Relaxed crystal structures

BaCa2Al2O6 (P21/c), no spin, relaxed in r2SCAN:
{"group": "P2_1/c", "cell": {"a": 10.162, "b": 6.01, "c": 5.381, "beta": 104.9}, "sites": [["Ba", "2a", 0, 0, 0], ["Ca", "4e", 0.3707, 0.5856, 0.6619], ["Al", "4e", 0.2543, 0.4249, 0.1291], ["O", "4e", 0.2368, 0.3165, 0.815], ["O", "4e", 0.1543, 0.6329, 0.2025], ["O", "4e", 0.4171, 0.548, 0.2232]]}
